Relaxed structures from a DFT study of the reaction Hf-O + HCl → Hf-Cl + H-O of one molecule with one Hf-O bond in amorphous HfO2

They can include metastable forms, forms that only their symmetry keeps from distorting, and reference structures, such as a clean host or a free molecule. Many lattices were held, and may come from another functional. Learned potentials proposed many of the starting structures, and made any amorphous part.

A cell of the film after the reaction (1 Cl, 1 H, 36 Hf and 72 O atoms), relaxed in r2SCAN+rVV10:
110
Lattice="10.9357 -0.0286 -0.0295 -0.025 11.1974 -0.152 -0.031 -0.1551 10.9693" pbc="T T T"
Hf 2.176 6.054 -0.068
O 3.46 9.105 0.012
O 4.329 6.322 0.1
Hf 10.356 8.074 0.149
O 10.306 0.872 0.302
O 7.776 0.749 0.464
Hf 8.107 5.587 0.489
Hf 5.111 8.151 1.017
O 9.251 4.025 1.07
O 1.248 7.353 1.144
O 2.218 0.169 1.162
O 2.812 4.51 1.15
O 4.25 2.452 1.274
Hf 4.839 4.453 1.285
O 5.568 10.325 1.291
Hf 5.997 1.218 1.394
O 6.632 6.774 1.372
Hf 1.99 9.264 1.512
Hf 2.27 2.255 1.576
O 9.497 6.861 1.586
Hf 9.123 10.892 1.594
O 0.532 3.389 1.782
O 6.458 3.15 1.984
O 10.692 9.291 1.999
O 3.461 7.956 2.238
O 8.182 9.354 2.638
O 7.688 0.708 2.888
Hf 10.19 4.426 2.939
O 8.081 5.225 2.874
O 5.672 8.423 3.046
O 5.031 5.244 3.112
O 5.206 0.76 3.289
Hf 6.448 10.27 3.347
Hf 9.688 8.018 3.406
O 10.117 0.292 3.455
O 1.958 1.595 3.477
Hf 6.672 6.646 3.488
O 2.326 9.819 3.503
Hf 7.175 3.602 3.753
O 9.092 3.02 3.873
O 10.655 6.238 3.902
Hf 3.819 8.382 4.194
Hf 0.881 11.011 4.279
O 0.747 4.07 4.436
O 8.103 7.451 4.583
O 2.744 6.572 4.719
O 10.75 9.166 4.723
O 4.116 3.137 4.789
Hf 8.824 1.141 4.891
O 4.986 10.077 5.047
Hf 4.982 1.363 5.117
O 6.865 2.193 5.139
O 6.559 5.03 5.065
O 5.292 7.119 5.068
O 7.311 10.889 5.109
Hf 4.269 5.219 5.184
O 0.213 1.577 5.334
Hf 1.973 2.656 5.261
Hf 0.98 5.814 5.503
O 3.066 0.836 5.702
O 2.958 8.843 5.985
O 2.578 4.498 6.247
O 9.515 10.968 6.237
O 1.113 10.753 6.425
O -0.013 7.234 6.545
O 9.137 2.353 6.615
H 2.672 8.147 6.6
Hf 6.772 6.384 6.666
Hf 10.618 9.248 6.816
Hf 6.396 10.156 6.763
O 4.887 5.616 7.048
O 7.067 8.344 7.019
Hf 3.097 10.63 7.029
O 5.288 0.891 7.184
O 8.49 5.415 7.201
Hf 10.759 1.22 7.303
O 1.586 2.304 7.389
O 0.381 4.921 7.397
O 4.739 9.712 7.942
Hf 8.394 3.476 8.112
O 6.394 3.84 8.085
O 9.454 8.284 8.187
Hf 2.069 4.075 8.299
Hf 10.084 6.269 8.275
Cl 1.754 8.662 8.324
O 7.45 10.402 8.495
O 10.617 10.878 8.588
O 6.526 6.603 8.728
Hf 5.53 2.111 8.759
O 9.967 2.11 9.031
O 3.983 3.402 8.97
O 2.981 5.783 8.97
O 2.9 0.019 9.123
O 7.51 1.843 9.054
Hf 5.029 5.311 9.118
Hf 7.615 8.379 9.175
O 9.269 4.513 9.62
Hf 8.771 0.348 9.751
O 0.359 6.724 9.84
Hf 4.539 10.185 9.912
O 1.059 4.343 10.041
O 8.678 6.906 10.143
O 5.918 8.703 10.217
Hf 1.157 0.024 10.31
O 5.29 0.854 10.347
O 1.487 2 10.639
O 6.232 4.473 10.716
O 8.883 9.515 10.677
Hf 10.606 3.062 10.777
O 0.762 9.403 10.784

A cell of the film after the reaction (1 Cl, 1 H, 36 Hf and 72 O atoms), relaxed in r2SCAN+rVV10:
110
Lattice="10.5653 0.1429 -0.1577 0.1421 10.8623 -0.1032 -0.16 -0.1012 11.0849" pbc="T T T"
Hf 7.603 8.906 0.042
O 4.582 1.356 0.111
Hf 10.595 6.416 0.189
Hf 1.564 9.379 0.331
O 8.558 10.707 0.353
O 7.037 2.307 0.579
Hf 5.554 5.835 0.619
O 0.375 0.308 0.685
O 10.52 4.298 1.015
O 6.235 7.711 1.077
Hf 8.477 3.634 1.2
Hf 2.107 3.849 1.284
O 0.275 8.257 1.347
Hf 4.281 10.728 1.354
O 3.942 4.699 1.465
Hf 5.238 2.871 1.608
Cl 3.071 7.528 1.601
O 6.233 10.224 1.551
O 6.61 4.481 1.91
O 9.733 6.327 2.045
O 2.304 10.343 2.037
O 9.228 1.955 2.095
O 8.229 8.941 2.151
Hf 7.823 0.368 2.3
O 3.568 1.78 2.282
H 1.945 6.368 2.288
Hf 0.481 0.904 2.614
O 1.793 5.463 2.708
O 1.283 2.907 2.947
O 6.416 1.798 2.96
O 5.409 6.424 2.952
Hf 9.882 8.076 3.035
Hf 6.309 8.504 3.089
O 4.482 9.422 3.133
O 8.643 4.226 3.202
O 9.825 10.663 3.263
Hf 10.565 4.752 3.369
O 4.546 3.688 3.545
Hf 3.753 5.563 3.787
O 7.797 7.069 3.796
Hf 6.916 5.178 3.901
O 1.255 8.662 4.098
O 7.263 10.491 4.095
O 1.688 0.765 4.222
Hf 2.843 9.901 4.218
Hf 3.041 2.398 4.322
O 0.137 6.267 4.599
O 4.197 0.675 4.739
Hf 6.239 1.513 4.953
O 2.451 4.342 4.971
O 10.46 3.667 5.114
O 9.555 8.494 5.06
O 3.144 7.182 5.203
O 5.999 8.097 5.228
O 6.808 3.525 5.271
O 5.192 5.513 5.295
Hf 9.11 10.531 5.267
O 8.264 5.42 5.6
O 8.212 1.586 5.662
Hf 1.165 7.451 5.798
O 4.624 2.68 5.885
Hf 7.879 7.456 5.896
Hf 8.749 3.537 6.173
O 2.854 10.144 6.301
O 2.265 2.089 6.418
O -0.086 0.266 6.49
Hf 4.703 7.253 6.619
Hf 1.395 3.897 6.689
O 8.024 9.462 6.66
O 5.906 0.519 6.788
Hf 3.942 0.933 6.863
Hf 5.52 4.214 6.902
O 1.362 5.921 7.243
O 6.484 6.376 7.31
O 0.7 8.704 7.324
O 10.184 3.732 7.598
O 4.048 5.328 7.636
O 8.983 7.046 7.65
O 5.342 8.915 7.74
Hf 1.332 10.708 7.748
O 7.351 4.014 8.028
Hf 6.895 10.235 8.117
O 3.279 7.693 8.205
O 5.045 2.573 8.364
O 3.005 0.678 8.67
O 2.161 3.76 8.688
Hf 10.117 8.281 8.728
O 7.519 1.124 9.002
O 0.216 1.373 8.989
Hf 2.546 5.917 9.022
Hf 7.791 5.997 8.992
O 8.643 9.624 9.156
Hf 4.654 8.343 9.601
O 0.573 9.859 9.559
Hf 6.725 2.845 9.705
Hf 0.191 3.336 9.712
O 9.689 5.239 9.667
Hf 3.506 2.317 9.751
O 6.482 7.314 9.765
Hf 9.364 0.573 10.033
O 1.068 7.372 10.037
O 6.068 9.813 9.988
O 4.095 6.418 10.279
O 9.021 2.664 10.393
O 8.912 7.426 10.41
O 4.939 3.657 10.65
O 7.208 4.81 10.658
O 1.563 5.045 10.804
O 3.415 9.512 10.846
O 1.821 2.435 10.91

A cell of the film with the gas or its products, at a minimum along the reaction's path (1 Cl, 1 H, 36 Hf and 72 O atoms), relaxed in r2SCAN+rVV10:
110
Lattice="10.5653 0.1429 -0.1577 0.1421 10.8623 -0.1032 -0.16 -0.1012 11.0849" pbc="T T T"
O 4.534 1.224 0.059
O 1.89 2.546 0.063
Hf 7.603 8.916 0.084
O 4.278 3.803 0.231
Hf 10.553 6.375 0.226
Hf 1.519 9.281 0.268
O 6.941 2.343 0.435
O 8.485 10.784 0.358
O 0.305 0.192 0.513
Hf 5.457 5.837 0.769
O 10.432 4.293 0.972
O 6.137 7.733 1.014
Hf 8.474 3.556 1.211
Hf 4.396 10.473 1.219
Hf 2.421 4.21 1.291
O 0.475 8.076 1.412
Hf 5.289 2.581 1.618
O 3.659 5.898 1.566
O 6.304 10.22 1.767
O 6.519 4.379 1.914
O 2.351 10.288 1.857
O 9.328 1.915 2.05
O 9.651 6.332 2.063
Hf 0.735 1.095 2.21
O 8.269 8.9 2.165
Hf 7.985 0.286 2.38
O 3.938 1.338 2.457
O 1.702 5.567 2.677
O 1.457 2.973 2.803
O 10.158 10.534 2.869
O 6.656 1.812 3.021
O 4.059 3.775 2.97
O 5.513 6.422 2.983
O 4.365 9.11 2.984
O 8.667 4.205 3.143
Hf 9.939 8.052 3.066
Hf 6.316 8.396 3.096
Hf 0.07 4.645 3.467
Hf 3.617 5.726 3.678
O 7.826 7.044 3.808
H 10.558 10.504 3.76
O 1.823 0.787 3.917
Hf 6.958 5.141 3.867
O 1.255 8.685 4.135
Hf 2.887 9.892 4.11
Hf 3.066 2.382 4.227
O 7.429 10.523 4.261
O 0.041 6.344 4.62
O 4.262 0.514 4.789
O 2.465 4.353 4.922
Hf 6.288 1.472 5.004
O 10.474 3.733 5.093
O 9.39 8.683 5.063
O 6.831 3.487 5.187
O 5.154 5.401 5.176
O 3.162 7.22 5.156
O 5.964 8.05 5.197
O 8.236 5.379 5.595
Cl 0.113 0.667 5.756
O 4.667 2.631 5.812
Hf 1.222 7.414 5.807
Hf 7.863 7.357 5.886
Hf 8.766 10.434 5.879
O 8.108 1.587 5.982
Hf 8.766 3.54 6.207
O 2.757 10.126 6.236
O 2.334 2.089 6.314
Hf 4.673 7.221 6.596
Hf 1.416 3.871 6.659
Hf 3.881 0.812 6.812
Hf 5.501 4.221 6.846
O 5.871 0.509 6.93
O 7.673 9.146 6.92
O 1.349 5.862 7.193
O 0.726 8.656 7.248
O 6.418 6.316 7.287
O 3.967 5.285 7.504
O 10.216 3.692 7.612
O 9.006 6.966 7.642
O 5.138 8.942 7.748
O 9.677 10.561 7.724
Hf 1.246 10.677 7.779
O 7.394 3.982 7.92
O 3.215 7.606 8.169
Hf 6.683 10.136 8.342
O 4.999 2.814 8.641
Hf 10 8.38 8.643
O 2.948 0.633 8.652
O 2.14 3.698 8.708
O 7.452 1.039 8.986
O 0.35 1.403 9.031
Hf 2.493 5.872 8.981
Hf 7.771 5.993 9.027
O 8.408 9.474 9.39
O 0.706 9.765 9.529
Hf 6.831 2.809 9.573
O 6.548 7.465 9.635
Hf 4.61 8.178 9.597
O 9.569 5.159 9.716
Hf 9.332 0.51 9.838
Hf 0.193 3.341 9.813
Hf 3.328 2.262 9.858
O 0.932 7.318 9.944
O 4.153 6.266 10.174
O 5.826 9.798 10.192
O 8.99 2.585 10.334
O 6.922 4.758 10.514
O 8.872 7.371 10.482
O 1.519 5.047 10.728
O 3.345 9.083 10.927

A cell of the film after the reaction (1 Cl, 1 H, 36 Hf and 72 O atoms), relaxed in r2SCAN+rVV10:
110
Lattice="10.5653 0.1429 -0.1577 0.1421 10.8623 -0.1032 -0.16 -0.1012 11.0849" pbc="T T T"
O 1.914 2.577 0.017
O 4.53 1.226 0.065
Hf 7.59 8.915 0.067
O 4.302 3.813 0.227
Hf 10.563 6.36 0.215
Hf 1.498 9.28 0.313
O 6.941 2.335 0.436
O 8.503 10.761 0.361
O 0.324 0.216 0.564
Hf 5.456 5.843 0.769
O 10.446 4.264 0.947
O 6.125 7.746 1.022
Hf 8.464 3.575 1.192
Hf 4.371 10.482 1.24
Hf 2.429 4.199 1.274
O 0.426 8.07 1.449
Hf 5.295 2.577 1.621
O 3.658 5.911 1.562
O 6.295 10.229 1.752
O 6.514 4.375 1.922
O 2.334 10.267 1.912
O 9.293 1.918 2.037
O 9.575 6.262 2.011
O 8.264 8.899 2.163
Hf 0.675 1.063 2.309
Hf 7.985 0.273 2.392
O 3.933 1.344 2.466
O 1.67 5.564 2.619
O 1.451 2.947 2.794
O 4.041 3.788 2.948
O 6.645 1.79 3.033
O 5.519 6.42 2.982
O 4.366 9.114 2.992
Hf 9.846 7.928 3.052
Hf 6.305 8.408 3.098
O 10.105 10.664 3.061
O 8.661 4.186 3.151
Hf 0.081 4.583 3.441
Hf 3.596 5.742 3.663
H 0.192 9.934 3.731
O 7.832 7.058 3.816
Hf 6.958 5.132 3.873
O 1.845 0.783 3.968
O 1.169 8.775 4.119
Hf 3.075 2.393 4.224
Hf 2.904 9.887 4.151
O 7.422 10.466 4.261
O 0.058 6.29 4.562
O 4.271 0.497 4.801
O 2.435 4.381 4.88
Hf 6.293 1.446 5.016
O 10.473 3.723 5.085
O 3.097 7.278 5.124
O 9.471 8.572 5.114
O 6.838 3.484 5.197
O 5.125 5.401 5.165
O 5.931 8.03 5.192
O 8.24 5.382 5.597
O 4.681 2.642 5.773
Hf 1.133 7.442 5.783
Hf 8.882 10.42 5.793
Cl 0.177 0.766 5.881
Hf 7.818 7.36 5.91
O 8.121 1.552 5.951
Hf 8.771 3.528 6.198
O 2.376 2.16 6.304
O 2.761 10.136 6.265
Hf 1.414 3.91 6.649
Hf 4.627 7.213 6.587
Hf 3.861 0.848 6.814
Hf 5.494 4.225 6.843
O 7.676 9.213 6.828
O 5.839 0.555 6.956
O 1.327 5.902 7.176
O 6.391 6.307 7.284
O 0.761 8.643 7.298
O 3.936 5.289 7.476
O 10.219 3.696 7.603
O 8.967 6.991 7.648
O 5.171 8.902 7.739
O 9.681 10.52 7.708
Hf 1.251 10.653 7.822
O 7.397 3.986 7.92
O 3.216 7.62 8.179
Hf 6.695 10.146 8.291
O 5.005 2.842 8.623
O 2.945 0.652 8.658
O 2.135 3.718 8.691
Hf 9.989 8.377 8.664
O 7.466 1.039 8.981
Hf 2.483 5.888 8.98
Hf 7.768 5.98 9.03
O 0.335 1.39 9.053
O 8.379 9.466 9.366
Hf 6.842 2.802 9.57
Hf 4.611 8.186 9.599
O 0.646 9.769 9.588
O 9.583 5.169 9.704
O 6.532 7.417 9.668
Hf 0.199 3.331 9.809
Hf 9.328 0.502 9.853
Hf 3.347 2.281 9.852
O 0.942 7.328 9.969
O 4.143 6.268 10.173
O 5.839 9.795 10.154
O 8.98 2.591 10.324
O 6.962 4.739 10.54
O 8.884 7.381 10.473
O 1.529 5.055 10.721
O 3.326 9.106 10.929

A cell of the film with the gas or its products, at a minimum along the reaction's path (1 Cl, 1 H, 36 Hf and 72 O atoms), relaxed in r2SCAN+rVV10:
110
Lattice="10.9357 -0.0286 -0.0295 -0.025 11.1974 -0.152 -0.031 -0.1551 10.9693" pbc="T T T"
Hf 2.076 5.946 -0.071
O 4.218 6.236 -0.019
Hf 10.372 8.163 0.101
O 3.642 9.133 0.2
O 10.46 0.861 0.256
O 8.036 1.036 0.363
Hf 8.286 5.528 0.581
Hf 5.133 7.845 0.78
O 9.505 4.078 1.139
Hf 4.841 4.449 1.148
O 5.794 10.764 1.137
Hf 6.243 1.574 1.231
O 2.781 4.474 1.183
O 6.446 6.241 1.194
O 1.356 7.302 1.209
O 2.144 0.081 1.265
O 4.309 2.472 1.273
O 6.803 3.524 1.543
O 9.488 6.91 1.53
Hf 9.299 10.986 1.519
Hf 2.343 2.179 1.633
Hf 2.036 9.178 1.574
O 0.572 3.152 1.897
O 10.787 9.306 1.904
O 3.633 7.88 2.458
O 8.363 9.389 2.492
O 6.011 8.351 2.564
O 7.816 0.716 2.757
H 4.481 8.305 2.767
O 8.131 5.208 2.925
Hf 6.637 10.264 2.942
Hf 10.209 4.286 3.063
O 5.116 4.948 3.14
O 5.726 1.882 3.242
Cl 4.199 10.726 3.307
Hf 6.632 6.56 3.416
Hf 9.683 7.982 3.376
O 10.127 0.298 3.468
O 2.039 1.477 3.559
Hf 6.977 3.545 3.679
O 1.962 9.399 3.673
O 8.97 2.947 3.83
O 10.602 6.184 3.952
Hf 0.845 11.007 4.27
O 8.04 7.515 4.426
O 0.744 3.977 4.505
O 2.618 6.482 4.766
O 5.151 7.137 4.809
Hf 3.431 8.372 4.781
O 10.518 9.199 4.755
Hf 8.725 1.184 4.924
O 6.907 10.95 4.895
O 4.114 3.101 5.003
Hf 5.111 1.329 5.096
O 6.56 5.062 5.063
Hf 4.214 5.181 5.126
O 0.217 1.52 5.343
O 6.973 2.291 5.322
Hf 2.048 2.568 5.349
Hf 0.895 5.748 5.58
O 3.158 0.783 5.825
O 4.719 9.733 5.753
O 2.481 4.487 6.265
O 9.262 10.965 6.322
O 1.05 10.72 6.447
O 2.518 8.71 6.484
O 9.253 2.407 6.572
Hf 6.754 6.323 6.688
O 0.075 7.274 6.687
Hf 10.546 9.272 6.771
Hf 6.427 10.177 6.792
O 4.788 5.749 6.936
O 7.127 8.298 6.996
Hf 3.24 10.474 7.067
O 5.438 0.907 7.165
O 8.52 5.529 7.218
Hf 10.761 1.178 7.288
O 1.551 2.229 7.402
O 0.233 4.849 7.421
O 6.475 3.993 7.86
Hf 8.447 3.516 8.044
O 4.934 9.765 8.209
Hf 1.955 4.008 8.265
Hf 10.083 6.309 8.326
O 9.506 8.328 8.273
O 3.891 3.387 8.393
O 7.472 10.344 8.572
O 10.693 10.815 8.585
Hf 5.585 2.291 8.686
O 7.571 1.848 8.84
O 6.387 6.616 8.767
Hf 4.854 5.265 8.934
O 10.037 2.095 9.024
O 2.834 5.729 8.95
Hf 7.597 8.327 9.122
O 2.9 10.935 9.062
Hf 8.823 0.348 9.644
O 9.12 4.466 9.709
O 0.385 6.724 9.871
O 0.972 4.256 10.062
O 8.681 6.912 10.138
Hf 4.714 10.316 10.106
Hf 1.236 -0.052 10.323
O 5.349 1.036 10.253
O 5.595 3.91 10.265
O 6.093 8.731 10.42
O 1.647 1.941 10.664
O 0.989 9.246 10.652
O 8.993 9.596 10.679
Hf 10.675 2.888 10.86

A cell of the film after the reaction (1 Cl, 1 H, 36 Hf and 72 O atoms), relaxed in r2SCAN+rVV10:
110
Lattice="10.9357 -0.0286 -0.0295 -0.025 11.1974 -0.152 -0.031 -0.1551 10.9693" pbc="T T T"
O 4.217 6.27 0.011
Hf 10.34 8.162 0.077
O 10.449 0.864 0.247
O 3.647 9.187 0.281
O 8.034 1.082 0.375
Hf 8.27 5.53 0.588
Hf 5.097 7.874 0.916
O 9.501 4.088 1.138
O 5.843 10.748 1.121
Hf 6.223 1.573 1.228
O 2.768 4.52 1.202
Hf 4.831 4.467 1.161
O 6.443 6.27 1.235
O 1.325 7.297 1.191
O 2.086 0.094 1.263
O 4.29 2.491 1.273
O 9.473 6.914 1.524
Hf 1.985 9.207 1.549
Hf 9.302 10.996 1.526
Hf 2.324 2.181 1.629
O 6.784 3.526 1.561
O 0.566 3.167 1.89
O 10.761 9.303 1.877
H 2.901 6.949 2.49
O 3.524 7.699 2.454
O 8.349 9.382 2.486
O 5.943 8.356 2.685
O 7.835 0.722 2.775
O 8.142 5.201 2.933
Hf 6.635 10.257 2.945
Hf 10.209 4.297 3.064
O 5.71 1.847 3.24
O 5.1 4.969 3.156
Cl 4.167 10.708 3.228
Hf 6.652 6.558 3.438
Hf 9.69 7.992 3.365
O 10.163 0.285 3.464
O 2.036 1.5 3.552
O 1.955 9.379 3.625
Hf 6.981 3.527 3.686
O 8.977 2.949 3.834
O 10.648 6.209 3.922
Hf 0.872 10.971 4.299
O 8.074 7.5 4.439
O 0.741 3.999 4.519
Hf 3.614 8.409 4.641
O 2.694 6.482 4.686
O 10.499 9.226 4.747
Hf 8.731 1.177 4.905
O 5.244 7.118 4.914
O 6.944 10.954 4.885
O 4.116 3.067 5.029
Hf 5.097 1.282 5.091
O 6.577 5.031 5.07
Hf 4.236 5.154 5.147
O 6.967 2.265 5.312
Hf 2.036 2.569 5.334
O 0.22 1.49 5.356
Hf 0.951 5.807 5.548
O 4.795 9.827 5.679
O 3.11 0.733 5.789
O 2.497 4.504 6.247
O 2.655 8.675 6.333
O 9.204 10.968 6.355
O 1.036 10.653 6.48
O 9.254 2.407 6.57
Hf 6.738 6.356 6.667
O 0.075 7.31 6.668
Hf 10.46 9.29 6.776
Hf 6.477 10.209 6.796
O 4.796 5.726 6.957
O 7.163 8.329 6.993
Hf 3.257 10.42 7.029
O 5.416 0.913 7.166
O 8.506 5.531 7.21
Hf 10.755 1.183 7.296
O 1.543 2.24 7.398
O 0.263 4.894 7.387
O 6.462 3.98 7.881
Hf 8.429 3.516 8.038
Hf 1.96 4.027 8.242
O 4.945 9.723 8.169
Hf 10.076 6.312 8.293
O 9.498 8.327 8.31
O 3.885 3.399 8.412
O 7.425 10.35 8.63
O 10.663 10.825 8.59
Hf 5.568 2.289 8.69
O 6.389 6.626 8.736
O 7.556 1.838 8.831
O 2.843 5.747 8.947
O 10.025 2.102 9.019
Hf 4.864 5.282 8.954
O 2.899 10.872 9.045
Hf 7.566 8.324 9.146
Hf 8.807 0.359 9.66
O 9.114 4.458 9.704
O 0.362 6.715 9.857
O 0.977 4.252 10.041
O 8.652 6.903 10.145
Hf 4.735 10.279 10.079
Hf 1.233 -0.047 10.298
O 5.324 1.014 10.254
O 5.596 3.924 10.285
O 6.049 8.665 10.446
O 0.966 9.247 10.629
O 1.638 1.941 10.651
O 8.965 9.604 10.688
Hf 10.662 2.898 10.848
Hf 2.032 5.798 10.866

A cell of the film after the gas was taken out (36 Hf and 72 O atoms), relaxed in r2SCAN+rVV10:
108
Lattice="10.9357 -0.0286 -0.0295 -0.025 11.1974 -0.152 -0.031 -0.1551 10.9693" pbc="T T T"
Hf 2.199 6.026 -0.053
O 3.509 8.995 0.009
O 4.359 6.257 0.122
Hf 10.449 8.13 0.071
O 10.313 0.868 0.289
O 7.751 0.686 0.449
Hf 8.319 5.664 0.577
Hf 5.128 8.1 1.039
O 2.232 0.12 1.119
O 9.306 4.009 1.127
O 1.272 7.335 1.144
O 2.815 4.451 1.16
Hf 4.825 4.364 1.273
O 6.635 6.596 1.327
O 5.569 10.278 1.35
Hf 5.983 1.171 1.413
O 4.242 2.381 1.404
O 9.595 6.87 1.531
Hf 2.051 9.23 1.503
Hf 2.267 2.185 1.585
Hf 9.126 10.878 1.574
O 0.551 3.321 1.806
O 6.531 3.12 1.904
O 10.741 9.31 1.913
O 3.496 7.957 2.291
O 8.204 9.325 2.587
O 7.684 0.66 2.874
O 8.18 5.257 2.917
Hf 10.247 4.371 3.005
O 5.712 8.363 3.061
O 5.193 5.09 3.159
O 5.224 0.71 3.349
Hf 6.446 10.218 3.329
O 10.112 0.282 3.436
Hf 9.721 8.011 3.362
O 1.947 1.541 3.483
Hf 6.703 6.632 3.54
O 2.318 9.799 3.498
Hf 7.152 3.643 3.706
O 9.081 2.999 3.861
O 10.693 6.245 3.924
Hf 0.89 11.019 4.243
Hf 3.74 8.338 4.344
O 0.781 4.054 4.471
O 8.158 7.51 4.547
O 2.798 6.449 4.61
O 10.719 9.166 4.67
O 4.139 3.086 4.847
Hf 8.787 1.15 4.857
O 6.892 2.227 5.075
O 6.648 5.045 5.119
O 5.308 7.085 5.089
O 7.21 10.926 5.1
Hf 5.05 1.318 5.2
Hf 4.309 5.166 5.196
O 4.895 10.039 5.197
O 0.228 1.541 5.331
Hf 2.017 2.626 5.287
Hf 1.048 5.843 5.511
O 3.085 0.805 5.705
O 2.763 8.696 6.057
O 2.581 4.495 6.25
O 9.446 10.951 6.19
O 1.1 10.68 6.459
O 9.133 2.326 6.611
O 0.196 7.323 6.646
Hf 10.532 9.287 6.722
Hf 6.762 6.317 6.766
Hf 6.438 10.158 6.814
Hf 3.173 10.412 6.831
O 4.86 5.62 7.064
O 7.067 8.29 7.077
O 8.553 5.461 7.247
O 5.434 0.903 7.254
Hf 10.757 1.193 7.282
O 1.543 2.296 7.367
O 0.359 4.92 7.355
O 4.792 9.644 7.929
O 6.471 3.865 7.964
Hf 8.442 3.497 8.108
O 9.472 8.304 8.154
Hf 2.022 4.054 8.279
Hf 10.16 6.327 8.253
O 7.494 10.375 8.523
O 3.918 3.353 8.62
O 10.61 10.829 8.553
O 6.527 6.519 8.848
Hf 5.574 2.214 8.867
O 2.743 10.815 8.862
O 10.031 2.102 9.018
O 2.955 5.756 8.993
O 7.564 1.882 9.101
Hf 4.957 5.253 9.099
Hf 7.63 8.347 9.196
O 9.249 4.486 9.706
Hf 8.781 0.359 9.751
O 0.488 6.797 9.761
Hf 4.504 10.126 9.861
O 1.036 4.346 10.066
O 8.789 6.917 10.111
Hf 1.164 0.005 10.254
O 5.957 8.705 10.253
O 5.203 0.803 10.351
O 5.735 3.894 10.458
O 1.54 1.974 10.61
O 0.917 9.334 10.632
O 8.944 9.507 10.662
Hf 10.624 3.03 10.797

A cell of the film with the gas or its products, at a minimum along the reaction's path (1 Cl, 1 H, 36 Hf and 72 O atoms), relaxed in r2SCAN+rVV10:
110
Lattice="10.5653 0.1429 -0.1577 0.1421 10.8623 -0.1032 -0.16 -0.1012 11.0849" pbc="T T T"
O 4.555 1.268 0.034
O 4.323 3.826 0.145
Hf 1.639 9.334 0.213
Hf 7.594 8.893 0.252
Hf 0.089 6.35 0.455
O 8.493 10.665 0.546
O 0.348 0.139 0.584
O 6.995 2.287 0.676
Hf 5.518 6.058 0.759
O 10.408 4.43 0.956
O 5.801 8.079 1.043
Hf 8.415 3.799 1.137
Hf 2.43 4.218 1.252
Hf 4.338 10.54 1.327
O 3.709 5.933 1.549
O 0.773 8.073 1.495
Hf 5.205 2.622 1.644
O 9.335 2.009 1.734
O 6.273 10.464 1.784
O 6.401 4.449 1.891
O 9.596 6.46 2.045
O 2.312 10.314 1.968
O 8.086 8.607 2.27
Hf 0.525 0.927 2.432
O 3.777 1.43 2.433
Hf 7.844 0.657 2.48
O 1.679 5.587 2.559
O 1.404 2.921 2.726
O 3.979 3.846 2.936
O 5.592 6.52 2.997
Hf 10.028 8.238 2.953
O 9.851 10.527 3.019
O 8.624 4.287 3.14
O 4.327 9.259 3.075
O 6.382 2.112 3.238
Hf 6.217 8.581 3.197
Hf 0.092 4.61 3.387
Hf 3.581 5.819 3.641
Hf 6.731 4.844 3.849
O 1.609 0.839 4.141
Hf 2.963 2.445 4.205
H 8.736 6.371 4.206
O 1.176 8.829 4.22
Hf 2.81 10.013 4.222
O 7.195 10.466 4.155
O 7.776 6.542 4.291
O 8.593 1.572 4.353
O 0.112 6.351 4.496
O 4.117 0.623 4.816
O 2.409 4.476 4.842
O 9.286 8.49 4.89
O 0.007 3.489 5.126
O 5.095 5.326 5.123
Hf 6.351 1.405 5.189
O 3.077 7.295 5.169
O 5.912 8.11 5.202
Hf 9.128 10.581 5.216
O 7.115 3.535 5.497
O 4.735 2.685 5.768
Hf 1.051 7.53 5.793
Hf 9.071 2.757 6.051
Hf 7.69 7.664 6.141
O 10.314 0.881 6.307
O 2.284 2.294 6.27
O 2.635 10.252 6.326
O 7.833 1.202 6.615
Hf 1.396 4.049 6.624
Cl 9.068 5.531 6.553
Hf 4.606 7.192 6.615
O 7.988 9.576 6.573
Hf 3.744 1.004 6.842
Hf 5.494 4.205 6.912
O 5.585 0.387 6.992
O 0.317 8.886 7.127
O 6.389 6.194 7.177
O 1.331 6.079 7.258
O 3.924 5.338 7.49
O 10.329 3.461 7.554
O 5.67 8.628 7.763
Hf 0.972 -0.018 7.879
O 8.415 7.586 8.083
Hf 6.992 10.317 8.127
O 7.128 3.985 8.215
O 3.354 7.755 8.19
O 4.83 2.782 8.54
O 2.754 0.796 8.631
O 2.098 3.832 8.677
Hf 10.087 8.414 8.812
Hf 7.731 5.841 8.96
Hf 2.521 5.98 9.023
O 8.947 10.07 9.006
O 0.08 1.348 9.222
O 7.28 1.149 9.276
O 0.947 9.733 9.418
O 9.623 5.431 9.634
Hf 4.818 8.243 9.614
Hf 0.157 3.424 9.739
Hf 6.527 2.842 9.764
Hf 3.264 2.305 9.863
O 1.096 7.375 10.019
O 6.198 9.732 9.985
O 6.581 7.121 10.067
O 4.147 6.363 10.191
Hf 9.153 0.829 10.319
O 8.853 2.893 10.295
O 7.027 4.73 10.711
O 1.537 5.107 10.728
O 9.154 7.869 10.669
O 3.464 9.29 10.857
O 1.656 2.559 11.031
